Relaxed structures from a DFT study of Si(OEt)4 adsorbed on Mo(110), with half a layer of O in threefold hollows (2×1)

They can include metastable forms and reference structures, such as a clean host or a free molecule. Learned potentials proposed many of the starting structures, and made any amorphous part.

A slab (C8H20Mo64O12Si), relaxed in r2SCAN+rVV10 with the first 32 atoms held:
105
Lattice="10.8912 0 0 -3.6304 10.2683 0 0 0 32" pbc="T T F"
Mo 0.908 1.284 5
Mo 3.63 1.284 5
Mo 6.353 1.284 5
Mo 9.076 1.284 5
Mo 0 3.851 5
Mo 2.723 3.851 5
Mo 5.446 3.851 5
Mo 8.168 3.851 5
Mo -0.908 6.418 5
Mo 1.815 6.418 5
Mo 4.538 6.418 5
Mo 7.261 6.418 5
Mo -1.815 8.985 5
Mo 0.908 8.985 5
Mo 3.63 8.985 5
Mo 6.353 8.985 5
Mo 0 0 7.223
Mo 2.723 0 7.223
Mo 5.446 0 7.223
Mo 8.168 0 7.223
Mo -0.908 2.567 7.223
Mo 1.815 2.567 7.223
Mo 4.538 2.567 7.223
Mo 7.261 2.567 7.223
Mo -1.815 5.134 7.223
Mo 0.908 5.134 7.223
Mo 3.63 5.134 7.223
Mo 6.353 5.134 7.223
Mo -2.723 7.701 7.223
Mo 0 7.701 7.223
Mo 2.723 7.701 7.223
Mo 5.446 7.701 7.223
Mo 3.616 1.304 9.435
Mo 9.054 1.302 9.425
Mo 2.716 3.86 9.449
Mo 8.149 3.867 9.427
Mo 1.806 6.426 9.435
Mo 7.245 6.437 9.422
Mo 0.889 8.997 9.419
Mo 6.334 9.007 9.421
Mo 0.906 1.29 9.48
Mo 6.334 1.304 9.493
Mo 0.002 3.856 9.484
Mo 5.431 3.868 9.504
Mo -0.908 6.421 9.484
Mo 4.532 6.429 9.484
Mo -1.818 8.991 9.477
Mo 3.622 8.997 9.477
Mo 5.334 0.076 11.62
Mo 10.765 0.071 11.621
Mo 9.848 2.641 11.621
Mo 8.961 5.217 11.631
Mo 2.61 7.792 11.61
Mo 8.059 7.778 11.622
Mo 1.814 2.52 11.686
Mo 7.271 2.538 11.698
Mo 4.417 2.628 11.712
Mo 0.912 5.093 11.689
Mo 6.376 5.104 11.684
Mo 3.507 5.186 11.684
Mo 0.014 7.662 11.688
Mo 5.463 7.677 11.676
Mo -0.907 10.219 11.669
Mo 4.549 10.241 11.693
O 1.29 0.882 12.806
O 6.742 0.906 12.825
O 0.392 3.454 12.806
O 5.892 3.509 12.85
O -0.496 6.038 12.828
O 4.993 6.077 12.816
O -1.413 8.599 12.815
O 4.043 8.617 12.81
H 2.141 7.032 13.844
H 3.631 0.517 13.965
O 3.452 2.553 14.095
O 2.681 5.073 14.055
C 2.554 6.407 14.65
C 3.608 1.258 14.773
H 0.766 2.094 14.827
H 5.365 5.491 14.861
H 3.553 6.778 14.875
H 5.746 1.359 14.969
H -0.571 4.174 15.043
Si 3.053 3.824 15.096
H 6.719 3.473 15.283
H 2.711 1.068 15.362
H 0.619 6.122 15.546
C 4.871 1.163 15.588
H 9.443 2.792 15.703
C 0.677 2.589 15.797
C -0.574 3.433 15.844
C 1.611 6.475 15.825
H 7.524 4.902 15.936
C 5.397 5.067 15.867
H 4.948 0.142 15.971
C 6.654 4.249 16.046
O 1.844 3.386 16.059
O 4.22 4.275 16.106
H 1.533 7.523 16.122
H 4.863 1.849 16.435
H 0.652 1.822 16.576
H 5.365 5.887 16.591
H 1.966 5.903 16.682
H -0.669 3.939 16.806
H 6.69 3.789 17.035

A slab (C8H20Mo64O12Si), relaxed in r2SCAN+rVV10 with the first 32 atoms held:
105
Lattice="10.8912 0 0 -3.6304 10.2683 0 0 0 32" pbc="T T F"
Mo 0.908 1.284 5
Mo 3.63 1.284 5
Mo 6.353 1.284 5
Mo 9.076 1.284 5
Mo 0 3.851 5
Mo 2.723 3.851 5
Mo 5.446 3.851 5
Mo 8.168 3.851 5
Mo -0.908 6.418 5
Mo 1.815 6.418 5
Mo 4.538 6.418 5
Mo 7.261 6.418 5
Mo -1.815 8.985 5
Mo 0.908 8.985 5
Mo 3.63 8.985 5
Mo 6.353 8.985 5
Mo 0 0 7.223
Mo 2.723 0 7.223
Mo 5.446 0 7.223
Mo 8.168 0 7.223
Mo -0.908 2.567 7.223
Mo 1.815 2.567 7.223
Mo 4.538 2.567 7.223
Mo 7.261 2.567 7.223
Mo -1.815 5.134 7.223
Mo 0.908 5.134 7.223
Mo 3.63 5.134 7.223
Mo 6.353 5.134 7.223
Mo -2.723 7.701 7.223
Mo 0 7.701 7.223
Mo 2.723 7.701 7.223
Mo 5.446 7.701 7.223
Mo 3.611 1.297 9.419
Mo 9.056 1.305 9.421
Mo 2.707 3.871 9.435
Mo 8.146 3.869 9.425
Mo 1.807 6.428 9.449
Mo 7.241 6.434 9.427
Mo 0.897 8.994 9.434
Mo 6.337 9.004 9.423
Mo 0.904 1.29 9.477
Mo 6.345 1.296 9.476
Mo -0.002 3.857 9.48
Mo 5.427 3.871 9.493
Mo -0.906 6.423 9.484
Mo 4.523 6.435 9.505
Mo -1.816 8.989 9.484
Mo 3.624 8.996 9.484
Mo 5.332 0.093 11.609
Mo 10.78 0.076 11.622
Mo 4.425 2.645 11.621
Mo 9.857 2.638 11.62
Mo 8.94 5.208 11.621
Mo 8.053 7.784 11.631
Mo 1.816 2.518 11.67
Mo 7.271 2.54 11.693
Mo 0.908 5.088 11.689
Mo 6.363 5.105 11.699
Mo 3.509 5.197 11.709
Mo 0.005 7.662 11.69
Mo 5.468 7.671 11.686
Mo 2.6 7.757 11.682
Mo -0.895 10.231 11.687
Mo 4.554 10.243 11.677
O 1.309 0.899 12.815
O 6.765 0.916 12.81
O 0.379 3.449 12.805
O 5.835 3.473 12.825
O -0.517 6.022 12.806
O -1.405 8.607 12.827
O 4.083 8.642 12.817
O 4.981 6.074 12.851
H 1.191 9.623 13.833
H 2.666 3.106 13.987
O 1.736 7.667 14.048
O 2.502 5.145 14.1
C 1.606 9.001 14.641
C 2.663 3.854 14.786
H -0.19 4.681 14.826
H 4.804 3.951 14.942
H 4.402 8.094 14.876
H 2.604 9.376 14.864
H -1.53 6.764 15.018
Si 2.096 6.417 15.095
H 5.765 6.085 15.302
H 1.776 3.677 15.395
H -0.328 8.711 15.539
C 3.94 3.761 15.579
H 8.48 5.385 15.681
C -0.285 5.185 15.79
C -1.538 6.028 15.823
C 0.663 9.07 15.815
C 4.43 7.67 15.881
H 4.022 2.742 15.966
H 6.558 7.517 15.962
O 0.879 5.987 16.051
O 3.256 6.869 16.112
C 5.691 6.859 16.065
H 0.58 10.12 16.106
H 3.949 4.452 16.421
H -0.313 4.426 16.577
H 4.388 8.487 16.607
H 1.022 8.505 16.676
H -1.64 6.54 16.782
H 5.725 6.397 17.054

A slab (C8H20Mo64O12Si), relaxed in r2SCAN+rVV10 with the first 32 atoms held:
105
Lattice="10.8912 0 0 -3.6304 10.2683 0 0 0 32" pbc="T T F"
Mo 0.908 1.284 5
Mo 3.63 1.284 5
Mo 6.353 1.284 5
Mo 9.076 1.284 5
Mo 0 3.851 5
Mo 2.723 3.851 5
Mo 5.446 3.851 5
Mo 8.168 3.851 5
Mo -0.908 6.418 5
Mo 1.815 6.418 5
Mo 4.538 6.418 5
Mo 7.261 6.418 5
Mo -1.815 8.985 5
Mo 0.908 8.985 5
Mo 3.63 8.985 5
Mo 6.353 8.985 5
Mo 0 0 7.223
Mo 2.723 0 7.223
Mo 5.446 0 7.223
Mo 8.168 0 7.223
Mo -0.908 2.567 7.223
Mo 1.815 2.567 7.223
Mo 4.538 2.567 7.223
Mo 7.261 2.567 7.223
Mo -1.815 5.134 7.223
Mo 0.908 5.134 7.223
Mo 3.63 5.134 7.223
Mo 6.353 5.134 7.223
Mo -2.723 7.701 7.223
Mo 0 7.701 7.223
Mo 2.723 7.701 7.223
Mo 5.446 7.701 7.223
Mo 3.613 1.293 9.42
Mo 9.055 1.31 9.42
Mo 2.707 3.87 9.436
Mo 8.145 3.869 9.43
Mo 7.243 6.431 9.424
Mo 0.902 8.99 9.436
Mo 6.339 9.009 9.416
Mo 0.904 1.292 9.476
Mo 6.343 1.294 9.482
Mo -0.003 3.86 9.483
Mo 5.426 3.871 9.492
Mo -0.908 6.424 9.484
Mo 1.814 6.429 9.457
Mo 4.525 6.435 9.496
Mo -1.82 8.989 9.479
Mo 3.623 8.996 9.483
Mo 5.336 0.072 11.621
Mo 10.782 0.082 11.616
Mo 4.424 2.635 11.616
Mo 9.855 2.643 11.626
Mo 8.939 5.212 11.633
Mo 8.051 7.785 11.623
Mo 1.809 2.518 11.666
Mo 7.264 2.541 11.7
Mo 0.895 5.087 11.688
Mo 6.358 5.106 11.692
Mo 3.495 5.161 11.723
Mo -0.002 7.657 11.679
Mo 2.595 7.746 11.717
Mo 5.469 7.68 11.661
Mo -0.891 10.23 11.686
Mo 4.556 10.255 11.669
O 1.308 0.895 12.812
O 6.746 0.905 12.816
O 0.385 3.457 12.809
O 5.826 3.476 12.83
O -0.518 6.034 12.814
O 4.982 6.098 12.825
O -1.411 8.605 12.817
O 4.118 8.669 12.807
H 2.85 2.878 13.923
H 1.062 9.156 14.017
O 2.869 4.916 14.098
O 2.148 7.428 14.142
C 2.807 3.605 14.744
H 5.207 7.797 14.671
C 1.508 8.559 14.819
H 6.333 5.558 14.879
H 3.294 9.737 14.995
Si 2.741 6.227 15.107
H 1.829 3.512 15.219
H 4.91 3.462 15.164
H 7.388 6.867 15.427
H 0.69 8.156 15.422
C 6.463 6.327 15.642
C 5.297 7.286 15.631
C 2.474 9.392 15.624
C 3.958 3.357 15.686
O 4.075 6.591 15.921
H 5.575 0 16.005
H 3.877 2.334 16.061
O 1.618 5.866 16.21
H 5.411 8.045 16.41
H 3.948 4.035 16.542
H 2.878 8.84 16.474
H 6.561 5.843 16.616
C 1.723 5.819 17.631
H 1.475 4.799 17.942
H 2.753 6.028 17.934
H -0.254 6.618 17.915
H 1.034 7.832 17.98
C 0.765 6.81 18.253
H 0.792 6.729 19.341

A slab (C8H20Mo64O12Si), relaxed in r2SCAN+rVV10 with the first 32 atoms held:
105
Lattice="10.8912 0 0 -3.6304 10.2683 0 0 0 32" pbc="T T F"
Mo 0.908 1.284 5
Mo 3.63 1.284 5
Mo 6.353 1.284 5
Mo 9.076 1.284 5
Mo 0 3.851 5
Mo 2.723 3.851 5
Mo 5.446 3.851 5
Mo 8.168 3.851 5
Mo -0.908 6.418 5
Mo 1.815 6.418 5
Mo 4.538 6.418 5
Mo 7.261 6.418 5
Mo -1.815 8.985 5
Mo 0.908 8.985 5
Mo 3.63 8.985 5
Mo 6.353 8.985 5
Mo 0 0 7.223
Mo 2.723 0 7.223
Mo 5.446 0 7.223
Mo 8.168 0 7.223
Mo -0.908 2.567 7.223
Mo 1.815 2.567 7.223
Mo 4.538 2.567 7.223
Mo 7.261 2.567 7.223
Mo -1.815 5.134 7.223
Mo 0.908 5.134 7.223
Mo 3.63 5.134 7.223
Mo 6.353 5.134 7.223
Mo -2.723 7.701 7.223
Mo 0 7.701 7.223
Mo 2.723 7.701 7.223
Mo 5.446 7.701 7.223
Mo 3.612 1.304 9.423
Mo 9.052 1.299 9.412
Mo 2.705 3.863 9.427
Mo 8.156 3.87 9.433
Mo 1.794 6.438 9.412
Mo 0.898 8.999 9.428
Mo 0.901 1.294 9.472
Mo 6.349 1.292 9.477
Mo -0.006 3.859 9.479
Mo 5.448 3.859 9.484
Mo -0.918 6.44 9.482
Mo 4.523 6.41 9.478
Mo 7.228 6.441 9.454
Mo -1.814 8.993 9.5
Mo 3.636 8.982 9.485
Mo 6.353 8.983 9.467
Mo 5.333 0.089 11.623
Mo 10.777 0.151 11.591
Mo 4.425 2.63 11.616
Mo 9.889 2.619 11.634
Mo 3.486 5.255 11.589
Mo 8.95 5.268 11.623
Mo 2.643 7.782 11.627
Mo 1.837 2.542 11.678
Mo 7.29 2.54 11.686
Mo 0.934 5.103 11.683
Mo 6.348 5.085 11.695
Mo 0.016 7.684 11.686
Mo -0.882 10.227 11.682
Mo 4.538 10.241 11.679
Mo 5.469 7.697 11.783
Mo 8.081 7.697 11.759
O 1.358 0.928 12.803
O 6.765 0.924 12.807
O 5.839 3.443 12.8
O 0.385 3.475 12.813
O -0.468 6.041 12.817
O 4.023 8.648 12.847
O -1.347 8.635 12.859
O 4.929 5.919 13.079
O 6.83 7.962 13.382
H 7.126 9.931 14.014
H 2.485 4.442 14.216
C 6.81 8.956 14.419
H 3.251 2.083 14.603
H 9.133 4.299 14.557
Si 5.13 5.668 14.719
H 5.776 9.045 14.754
O 6.7 5.329 14.915
H 2.072 6.957 14.867
H 6.897 3.274 15.035
H 2.602 8.639 14.998
H 1.63 2.37 15.247
C 2.877 4.116 15.192
H -2.137 8.448 15.181
O 4.266 4.422 15.278
C 2.684 2.63 15.362
O 4.733 7.051 15.456
C 7.733 8.553 15.545
C 7.234 4.168 15.57
C 8.739 4.27 15.576
C 2.399 7.732 15.568
H 2.332 4.672 15.963
H 7.403 7.608 15.976
H 9.171 3.402 16.079
H -1.824 5.176 16.088
H 3.032 2.309 16.345
C 3.633 7.296 16.33
H 1.576 7.926 16.26
H -3.179 9.325 16.319
H 6.839 4.119 16.59
H 3.432 6.402 16.93
H 3.954 8.085 17.015

A slab (C8H20Mo64O12Si), relaxed in r2SCAN+rVV10 with the first 32 atoms held:
105
Lattice="10.8912 0 0 -3.6304 10.2683 0 0 0 32" pbc="T T F"
Mo 0.908 1.284 5
Mo 3.63 1.284 5
Mo 6.353 1.284 5
Mo 9.076 1.284 5
Mo 0 3.851 5
Mo 2.723 3.851 5
Mo 5.446 3.851 5
Mo 8.168 3.851 5
Mo -0.908 6.418 5
Mo 1.815 6.418 5
Mo 4.538 6.418 5
Mo 7.261 6.418 5
Mo -1.815 8.985 5
Mo 0.908 8.985 5
Mo 3.63 8.985 5
Mo 6.353 8.985 5
Mo 0 0 7.223
Mo 2.723 0 7.223
Mo 5.446 0 7.223
Mo 8.168 0 7.223
Mo -0.908 2.567 7.223
Mo 1.815 2.567 7.223
Mo 4.538 2.567 7.223
Mo 7.261 2.567 7.223
Mo -1.815 5.134 7.223
Mo 0.908 5.134 7.223
Mo 3.63 5.134 7.223
Mo 6.353 5.134 7.223
Mo -2.723 7.701 7.223
Mo 0 7.701 7.223
Mo 2.723 7.701 7.223
Mo 5.446 7.701 7.223
Mo 3.624 1.301 9.436
Mo 9.05 1.309 9.442
Mo 2.717 3.859 9.402
Mo 8.137 3.869 9.442
Mo 1.81 6.426 9.428
Mo 0.887 8.993 9.424
Mo 6.325 9.002 9.421
Mo 0.902 1.29 9.471
Mo 6.342 1.296 9.488
Mo 5.443 3.841 9.491
Mo 0.002 3.859 9.47
Mo -0.918 6.428 9.5
Mo 4.542 6.416 9.479
Mo 7.257 6.442 9.456
Mo -1.816 9.005 9.47
Mo 3.617 8.995 9.479
Mo 10.773 0.025 11.626
Mo 5.334 0.057 11.62
Mo 4.345 2.599 11.64
Mo 9.847 2.712 11.635
Mo 3.599 5.18 11.614
Mo 9.053 5.175 11.648
Mo 2.589 7.781 11.632
Mo 8.156 0.008 11.695
Mo 1.83 2.502 11.665
Mo 7.3 2.599 11.735
Mo 0.965 5.093 11.668
Mo 6.365 5.133 11.746
Mo 0.025 7.657 11.688
Mo 5.389 7.725 11.655
Mo 7.998 7.843 11.666
Mo -0.921 10.184 11.662
O 1.271 0.876 12.794
O 6.696 0.948 12.82
O 0.455 3.443 12.811
O -0.397 6.014 12.829
O 4.947 6.11 12.826
O 3.997 8.654 12.82
O -1.363 8.598 12.851
O 7.833 6.182 13.046
O 6.527 3.736 13.35
O 4.454 2.356 13.976
H 3.562 0.508 14.065
H 8.316 2.245 14.548
C 8.019 6.238 14.487
H -1.821 6.484 14.645
Si 5.672 3.282 14.651
H 7.325 8.262 14.717
C 3.852 1.29 14.773
H 1.919 2.236 14.893
H 3.067 4.531 14.856
H 7.824 5.235 14.871
H 3.911 6.081 14.892
H 6.055 7.028 14.897
H 3.812 10.222 15.025
C 7.099 7.263 15.101
H 4.633 0.883 15.419
C 3.771 5.144 15.434
C 7.93 1.986 15.542
O 5.038 4.482 15.516
C 2.662 1.782 15.552
H 9.064 0.176 15.694
O 6.576 2.43 15.675
C 8.022 0.497 15.772
H 2.19 0.932 16.05
H 7.246 7.271 16.183
H 2.961 2.503 16.315
H 8.522 2.534 16.281
H 7.656 0.239 16.768
C 3.252 5.407 16.827
H 2.297 5.933 16.77
H 3.104 4.479 17.382
H 3.957 6.027 17.381

The free adsorbate (C8H20O4Si), relaxed in r2SCAN+rVV10:
33
C8H20O4Si
Si -0.09 -0.069 -0.118
C 1.965 -2.801 -0.906
C 0.469 -2.574 -0.885
O 0.145 -1.228 -1.235
H 2.457 -2.199 -0.14
H 2.376 -2.532 -1.88
H 2.192 -3.851 -0.713
H 0.063 -2.819 0.105
H -0.027 -3.218 -1.615
C -3.545 -0.339 0.481
C -2.367 -1.263 0.701
O -1.175 -0.537 0.998
H -4.453 -0.922 0.313
H -3.7 0.297 1.353
H -3.379 0.298 -0.389
H -2.551 -1.922 1.554
H -2.214 -1.895 -0.181
C 3.56 0.647 1.168
C 2.428 0.763 0.176
O 1.234 0.259 0.775
H 3.328 1.205 2.076
H 3.724 -0.396 1.443
H 4.483 1.044 0.741
H 2.278 1.81 -0.115
H 2.656 0.2 -0.738
C -1.937 3.022 -0.196
C -0.533 2.556 -0.51
O -0.531 1.218 -1.007
H -1.925 4.071 0.11
H -2.576 2.926 -1.075
H -2.368 2.433 0.613
H -0.085 3.184 -1.286
H 0.098 2.63 0.384

A slab (C8H20Mo64O12Si), relaxed in rev-vdW-DF2 with the first 32 atoms held:
105
Lattice="10.9054 0 0 -3.6351 10.2817 0 0 0 32.0416" pbc="T T F"
Mo 0.909 1.286 5.007
Mo 3.635 1.286 5.007
Mo 6.361 1.286 5.007
Mo 9.088 1.286 5.007
Mo 0 3.856 5.007
Mo 2.727 3.856 5.007
Mo 5.453 3.856 5.007
Mo 8.179 3.856 5.007
Mo -0.909 6.426 5.007
Mo 1.817 6.426 5.007
Mo 4.544 6.426 5.007
Mo 7.27 6.426 5.007
Mo -1.817 8.997 5.007
Mo 0.909 8.997 5.007
Mo 3.635 8.997 5.007
Mo 6.361 8.997 5.007
Mo 0 0 7.232
Mo 2.727 0 7.232
Mo 5.453 0 7.232
Mo 8.179 0 7.232
Mo -0.909 2.57 7.232
Mo 1.817 2.57 7.232
Mo 4.544 2.57 7.232
Mo 7.27 2.57 7.232
Mo -1.817 5.141 7.232
Mo 0.909 5.141 7.232
Mo 3.635 5.141 7.232
Mo 6.361 5.141 7.232
Mo -2.727 7.711 7.232
Mo 0 7.711 7.232
Mo 2.727 7.711 7.232
Mo 5.453 7.711 7.232
Mo 3.619 1.308 9.448
Mo 9.064 1.303 9.435
Mo 8.157 3.872 9.437
Mo 1.807 6.434 9.447
Mo 7.252 6.447 9.433
Mo 0.888 9.009 9.431
Mo 6.34 9.019 9.432
Mo 0.905 1.292 9.492
Mo 6.342 1.304 9.503
Mo -0.001 3.861 9.494
Mo 2.718 3.867 9.461
Mo 5.436 3.872 9.515
Mo -0.912 6.43 9.495
Mo 4.534 6.437 9.5
Mo -1.822 9.004 9.489
Mo 3.626 9.009 9.488
Mo 5.337 0.082 11.635
Mo 10.776 0.077 11.637
Mo 9.857 2.649 11.636
Mo 8.969 5.232 11.644
Mo 2.611 7.807 11.626
Mo 8.066 7.796 11.638
Mo 1.803 2.529 11.694
Mo 7.272 2.548 11.704
Mo 4.415 2.644 11.73
Mo 0.903 5.104 11.698
Mo 6.376 5.122 11.691
Mo 3.509 5.193 11.708
Mo 0.007 7.679 11.698
Mo 5.462 7.695 11.688
Mo -0.915 10.241 11.682
Mo 4.546 10.262 11.703
O 1.294 0.89 12.831
O 6.754 0.913 12.847
O 0.388 3.464 12.83
O -0.498 6.05 12.849
O 5.002 6.09 12.841
O -1.411 8.614 12.84
O 4.05 8.634 12.835
O 5.911 3.522 12.867
H 2.178 7.029 13.875
H 3.737 0.506 13.992
O 2.698 5.061 14.128
O 3.525 2.542 14.172
C 2.53 6.399 14.716
C 3.689 1.231 14.825
H 0.823 2.066 14.879
H 5.371 5.538 14.934
H 3.517 6.777 15.015
H 5.836 1.339 15.067
Si 3.096 3.812 15.18
H -0.577 4.107 15.166
H 6.766 3.521 15.322
H 2.778 1.009 15.398
H 0.521 6.132 15.469
C 4.941 1.128 15.668
H 9.496 2.676 15.814
C 1.503 6.472 15.824
C 0.731 2.532 15.872
C 5.427 5.103 15.944
H 5.015 0.093 16.039
C -0.545 3.344 15.956
H 7.568 4.969 15.974
C 6.702 4.299 16.095
H 1.413 7.529 16.122
O 1.887 3.351 16.155
O 4.259 4.292 16.202
H 4.911 1.803 16.533
H 0.73 1.732 16.631
H 1.79 5.889 16.709
H 5.397 5.924 16.679
H -0.64 3.831 16.938
H 6.762 3.83 17.088

A slab (C8H20Mo64O12Si), relaxed in vdW-DF2 with the first 32 atoms held:
105
Lattice="11.1831 0 0 -3.7277 10.5435 0 0 0 32.8576" pbc="T T F"
Mo 0.932 1.318 5.134
Mo 3.727 1.318 5.134
Mo 6.523 1.318 5.134
Mo 9.319 1.318 5.134
Mo 0 3.954 5.134
Mo 2.796 3.954 5.134
Mo 5.592 3.954 5.134
Mo 8.387 3.954 5.134
Mo -0.932 6.59 5.134
Mo 1.864 6.59 5.134
Mo 4.66 6.59 5.134
Mo 7.456 6.59 5.134
Mo -1.864 9.226 5.134
Mo 0.932 9.226 5.134
Mo 3.727 9.226 5.134
Mo 6.523 9.226 5.134
Mo 0 0 7.417
Mo 2.796 0 7.417
Mo 5.592 0 7.417
Mo 8.387 0 7.417
Mo -0.932 2.636 7.417
Mo 1.864 2.636 7.417
Mo 4.66 2.636 7.417
Mo 7.456 2.636 7.417
Mo -1.864 5.272 7.417
Mo 0.932 5.272 7.417
Mo 3.727 5.272 7.417
Mo 6.523 5.272 7.417
Mo -2.796 7.907 7.417
Mo 0 7.907 7.417
Mo 2.796 7.907 7.417
Mo 5.592 7.907 7.417
Mo 0.933 1.327 9.738
Mo 3.71 1.341 9.688
Mo 6.511 1.334 9.744
Mo 9.297 1.337 9.679
Mo 0.003 3.961 9.739
Mo 2.785 3.97 9.701
Mo 8.366 3.971 9.678
Mo -0.932 6.595 9.737
Mo 1.853 6.6 9.688
Mo 4.654 6.598 9.747
Mo 7.437 6.611 9.675
Mo -1.865 9.234 9.733
Mo 0.91 9.24 9.67
Mo 3.724 9.237 9.732
Mo 6.501 9.249 9.674
Mo 5.58 3.967 9.756
Mo 5.461 0.077 11.93
Mo 11.041 0.078 11.94
Mo 10.099 2.717 11.94
Mo 9.183 5.359 11.939
Mo 2.662 8.007 11.92
Mo 8.258 7.997 11.936
Mo 1.874 2.585 12.005
Mo 7.482 2.599 12.008
Mo 4.513 2.714 12.006
Mo 0.953 5.223 12.008
Mo 6.562 5.24 11.997
Mo 3.586 5.328 12.006
Mo 0.029 7.864 12.002
Mo 5.624 7.877 11.998
Mo -0.915 10.494 11.987
Mo 4.684 10.509 12.009
O 1.327 0.907 13.131
O 6.92 0.924 13.139
O 0.398 3.546 13.133
O -0.521 6.192 13.138
O 5.122 6.231 13.138
O -1.446 8.826 13.136
O 4.145 8.838 13.132
O 6.047 3.594 13.151
H 3.701 0.514 14.505
H 2.892 7.182 14.547
O 3.632 2.564 14.736
O 2.881 5.123 14.742
C 3.78 1.208 15.343
H 5.951 1.206 15.409
H 0.956 2.191 15.42
H 5.568 5.489 15.427
H 0.574 6.52 15.354
C 2.749 6.478 15.364
H -0.387 4.277 15.643
H 6.921 3.409 15.668
Si 3.262 3.843 15.761
H 2.93 1.027 16.001
C 1.4 6.697 16.044
C 5.107 1.01 16.071
H 3.573 6.622 16.062
H 9.885 2.889 16.25
H 7.824 4.806 16.273
C 0.831 2.648 16.404
C -0.421 3.52 16.427
C 6.949 4.171 16.448
C 5.691 5.035 16.413
H 1.353 7.74 16.375
H 1.435 10.508 16.395
O 2.031 3.424 16.757
O 4.494 4.253 16.759
H 1.281 6.055 16.916
H 5.181 1.647 16.952
H 0.763 1.855 17.152
H 5.751 5.831 17.159
H 7.064 3.687 17.42
H -0.539 4.009 17.396

A slab (C8H20Mo64O12Si), relaxed in rev-vdW-DF2 with the first 32 atoms held:
105
Lattice="10.9054 0 0 -3.6351 10.2817 0 0 0 32.0416" pbc="T T F"
Mo 0.909 1.286 5.007
Mo 3.635 1.286 5.007
Mo 6.361 1.286 5.007
Mo 9.088 1.286 5.007
Mo 0 3.856 5.007
Mo 2.727 3.856 5.007
Mo 5.453 3.856 5.007
Mo 8.179 3.856 5.007
Mo -0.909 6.426 5.007
Mo 1.817 6.426 5.007
Mo 4.544 6.426 5.007
Mo 7.27 6.426 5.007
Mo -1.817 8.997 5.007
Mo 0.909 8.997 5.007
Mo 3.635 8.997 5.007
Mo 6.361 8.997 5.007
Mo 0 0 7.232
Mo 2.727 0 7.232
Mo 5.453 0 7.232
Mo 8.179 0 7.232
Mo -0.909 2.57 7.232
Mo 1.817 2.57 7.232
Mo 4.544 2.57 7.232
Mo 7.27 2.57 7.232
Mo -1.817 5.141 7.232
Mo 0.909 5.141 7.232
Mo 3.635 5.141 7.232
Mo 6.361 5.141 7.232
Mo -2.727 7.711 7.232
Mo 0 7.711 7.232
Mo 2.727 7.711 7.232
Mo 5.453 7.711 7.232
Mo 3.628 1.304 9.446
Mo 2.72 3.863 9.414
Mo 1.811 6.435 9.438
Mo 0.886 9.006 9.433
Mo 6.334 9.015 9.431
Mo 0.9 1.292 9.482
Mo 6.349 1.299 9.5
Mo 9.058 1.312 9.452
Mo 5.449 3.846 9.506
Mo -0.002 3.864 9.483
Mo 8.145 3.875 9.455
Mo -0.92 6.437 9.509
Mo 4.549 6.423 9.49
Mo 7.265 6.449 9.469
Mo -1.82 9.016 9.477
Mo 3.622 9.005 9.491
Mo 10.781 0.036 11.638
Mo 5.334 0.061 11.631
Mo 3.6 5.19 11.628
Mo 2.59 7.797 11.648
Mo 8.155 0.013 11.704
Mo 1.826 2.511 11.675
Mo 4.349 2.604 11.665
Mo 9.858 2.716 11.652
Mo 0.962 5.104 11.678
Mo 9.065 5.194 11.663
Mo 0.017 7.674 11.697
Mo 5.391 7.737 11.666
Mo 8.012 7.858 11.683
Mo -0.934 10.204 11.671
Mo 7.303 2.607 11.752
Mo 6.366 5.145 11.763
O 1.275 0.881 12.817
O 6.708 0.948 12.843
O 0.457 3.451 12.834
O 4.008 8.666 12.843
O -0.389 6.027 12.853
O 4.95 6.119 12.852
O -1.36 8.616 12.877
O 7.843 6.199 13.069
O 6.542 3.743 13.377
O 4.447 2.365 14.016
H 3.542 0.511 14.102
C 8.04 6.258 14.518
H 8.351 2.217 14.581
Si 5.69 3.278 14.694
H -1.799 6.481 14.668
C 3.834 1.297 14.818
H 7.396 8.31 14.762
H 1.894 2.257 14.94
H 3.094 4.586 14.936
H 7.825 5.252 14.907
H 6.086 7.099 14.943
H 3.986 6.122 14.967
C 7.146 7.307 15.142
H 3.87 10.192 15.097
H 4.618 0.883 15.47
C 3.823 5.182 15.514
C 2.638 1.79 15.6
C 7.964 1.969 15.586
O 5.078 4.482 15.59
O 6.597 2.4 15.71
H 9.129 0.171 15.782
C 8.073 0.481 15.845
H 2.158 0.928 16.088
H 7.3 7.302 16.232
H 8.553 2.542 16.322
H 2.937 2.503 16.382
H 7.699 0.234 16.849
C 3.317 5.456 16.915
H 2.373 6.019 16.864
H 3.138 4.524 17.47
H 4.05 6.054 17.477
